Relaxed surfaces of LiScAu6 (Fm-3m)

Miller indices refer to the conventional cell with roughly a = 8.2 Å. A slab's termination, or an adsorbate's site, needn't be the most stable one. Unless it was free, the lattice is the bulk crystal's, which may come from another functional.

A (111) slab (18 Au, 3 Li and 3 Sc atoms), relaxed in r2SCAN with the first 8 atoms held:
24
Lattice="5.8136 0 0 -2.9068 5.0347 0 0 0 26.7669" pbc="T T F"
Au 1.453 0.839 12.197
Au 4.36 0.839 12.197
Li 0 3.356 12.197
Au 2.907 3.356 12.197
Sc 0 0 14.57
Au 2.907 0 14.57
Au -1.453 2.517 14.57
Au 1.453 2.517 14.57
Li 0 0 7.341
Au 2.907 0.007 7.421
Au 1.459 2.514 7.421
Au 4.354 2.514 7.421
Sc 2.907 1.678 9.654
Au 0 1.687 9.884
Au -1.446 4.191 9.884
Au 1.446 4.191 9.884
Au 0 1.694 16.927
Au -1.44 4.188 16.927
Au 1.44 4.188 16.927
Li 2.907 1.678 17.001
Au 1.465 0.846 19.31
Au 4.349 0.846 19.31
Au 2.907 3.344 19.31
Sc 0 3.356 19.395

A (110) slab (24 Au, 4 Li and 4 Sc atoms), relaxed in r2SCAN:
32
Lattice="5.8136 0 0 0 8.2216 0 0 0 26.5271" pbc="T T F"
Au 1.496 2.002 7.563
Au 4.318 2.002 7.563
Li 2.907 4.045 8.825
Sc 2.907 0.078 8.858
Au 0 4.031 9.011
Au 0 8.21 8.953
Au 1.481 6.157 10.141
Au 4.332 6.157 10.141
Au 1.451 2.012 10.524
Au 4.362 2.012 10.524
Sc 0 4.178 11.772
Au 2.907 4.201 11.803
Li 0 8.204 11.787
Au 2.907 8.21 11.802
Au 1.43 6.248 13.167
Au 4.384 6.248 13.167
Au 1.477 2.137 13.36
Au 4.337 2.137 13.36
Au 0 0.09 14.724
Au 0 4.099 14.725
Li 2.907 4.093 14.74
Sc 2.907 0.067 14.755
Au 1.456 6.123 16.003
Au 4.358 6.123 16.003
Au 1.426 2.046 16.386
Au 4.388 2.046 16.386
Au 2.907 8.142 17.516
Au 2.907 4.1 17.575
Sc 0 4.189 17.67
Li 0 8.156 17.702
Au 1.411 6.112 18.964
Au 4.403 6.112 18.964

A (331) slab (36 Au, 6 Li and 6 Sc atoms), relaxed in r2SCAN with the first 16 atoms held:
48
Lattice="5.8136 0 0 2.9068 12.6704 0 0 0 25.2739" pbc="T T F"
Sc 2.907 0.667 11.222
Au 5.814 0.667 11.222
Au 4.36 7.002 11.222
Au 7.267 7.002 11.222
Au 1.453 3.001 12.165
Au 4.36 3.001 12.165
Au 2.907 9.336 12.165
Li 5.814 9.336 12.165
Au 2.907 5.335 13.109
Sc 5.814 5.335 13.109
Au 4.36 11.67 13.109
Au 7.267 11.67 13.109
Au 2.907 1.334 14.052
Li 5.814 1.334 14.052
Au 4.36 7.669 14.052
Au 7.267 7.669 14.052
Au 4.301 10.454 7.468
Au 7.321 10.453 7.469
Sc 5.812 4.116 7.636
Au 2.904 4.141 7.876
Li 2.904 12.61 8.333
Au 4.369 6.4 8.415
Au 7.254 6.401 8.415
Au 5.812 12.631 8.497
Sc 2.905 8.744 9.109
Au 1.412 2.213 9.185
Au 4.399 2.216 9.189
Au 5.811 8.655 9.268
Au 5.815 4.576 10.321
Li 2.906 4.697 10.413
Au 4.378 10.918 10.375
Au 7.243 10.917 10.377
Au 1.447 3.669 14.948
Au 4.367 3.673 14.948
Au 5.813 10.032 14.906
Sc 2.907 9.959 15.035
Au 5.814 5.996 16.024
Au 4.39 12.386 16.03
Au 7.241 12.384 16.029
Li 2.906 5.948 16.175
Au 5.814 1.955 16.845
Sc 2.908 2.067 16.934
Au 4.359 8.252 16.889
Au 7.269 8.254 16.887
Au 2.911 10.532 17.598
Li 5.815 10.539 17.655
Au 1.491 4.22 17.809
Au 4.324 4.222 17.808

A (100) slab (18 Au, 3 Li and 3 Sc atoms), relaxed in r2SCAN with the first 8 atoms held:
24
Lattice="5.8136 0 0 0 5.8136 0 0 0 25.177" pbc="T T F"
Au 1.453 1.453 11.561
Au 4.36 1.453 11.561
Au 1.453 4.36 11.561
Au 4.36 4.36 11.561
Sc 0 0 13.616
Au 2.907 0 13.616
Au 0 2.907 13.616
Li 2.907 2.907 13.616
Au 1.451 1.451 7.51
Au 4.363 1.451 7.51
Au 1.451 4.363 7.51
Au 4.363 4.363 7.51
Li 0 0 9.424
Sc 2.907 2.907 9.402
Au 2.907 0 9.55
Au 0 2.907 9.55
Au 1.467 1.467 15.649
Au 4.347 1.467 15.649
Au 1.467 4.347 15.649
Au 4.347 4.347 15.649
Au 2.907 0 17.661
Au 0 2.907 17.661
Sc 2.907 2.907 17.819
Li 0 0 17.908
